Relaxed point defects in LuZnAsO (P4/nmm)

Each is one defect in a periodic cell, named by the atoms that it adds and removes. Nearby atoms may have rearranged, and its site needn't be the most stable one. Unless it was free, the lattice is the bulk crystal's, which may come from another functional.

Ga in place of one Zn atom (As16GaLu16O16Zn15, charge -1), loosely relaxed in r2SCAN:
64
Lattice="-7.7599 -7.7599 0 7.7599 -7.7599 0 0 -7.7599 8.8025" pbc="T T T"
Zn -0.91 -14.537 0.036
Zn 0.959 -12.58 0.013
Zn 2.778 -10.596 0.037
Zn 0.933 -8.684 0.018
Zn 4.818 -4.878 0.044
Zn -6.754 -8.694 0.053
Zn -3.181 -4.734 0.461
As -4.736 -8.581 1.516
As -1.033 -12.584 1.638
As -0.966 -8.741 1.65
As 6.794 -8.749 1.591
As 2.903 -8.632 1.62
As -1.003 -4.869 1.612
As 2.815 -4.797 1.595
As 2.54 -12.304 1.875
Lu -2.922 -14.538 3.262
Lu 1.011 -14.469 3.318
Lu -6.796 -10.702 3.291
Lu -2.888 -10.654 3.342
Lu 4.756 -10.702 3.312
Lu -2.916 -6.802 3.332
Lu 0.973 -6.793 3.357
Lu 0.957 -10.645 3.506
O 1.007 -16.487 4.28
O -0.963 -14.539 4.257
O 6.766 -10.71 4.309
O 4.836 -8.741 4.273
O -4.836 -14.527 4.382
O 2.917 -14.544 4.409
O -6.79 -12.608 4.41
O -2.928 -12.611 4.362
O 4.823 -12.624 4.387
O -4.853 -10.668 4.361
O -2.922 -8.725 4.431
O -0.983 -6.784 4.409
O 0.946 -12.61 4.534
O -1.024 -10.666 4.502
O 2.909 -10.644 4.528
O 0.97 -8.673 4.489
Lu -0.967 -16.497 5.294
Lu 2.872 -16.495 5.439
Lu 6.762 -12.589 5.438
Lu -1.033 -12.682 5.476
Lu -4.843 -12.595 5.453
Lu 2.91 -12.621 5.514
Lu -0.992 -8.703 5.506
Lu 2.982 -8.676 5.481
As -2.586 -14.836 6.912
As 0.908 -18.385 7.134
As -2.924 -18.546 7.16
As 1.035 -14.567 7.156
As 4.942 -14.589 7.184
As -6.63 -14.512 7.234
As 0.933 -10.612 7.187
As -3.029 -10.835 7.273
Ga -4.453 -14.404 8.586
Zn -2.805 -16.572 8.695
Zn 0.921 -12.605 8.713
Zn -4.863 -18.383 8.772
Zn -0.972 -18.448 8.795
Zn 4.837 -16.533 8.789
Zn -1.016 -14.517 8.779
Zn 2.935 -14.521 8.763
Zn -1.017 -10.694 8.76
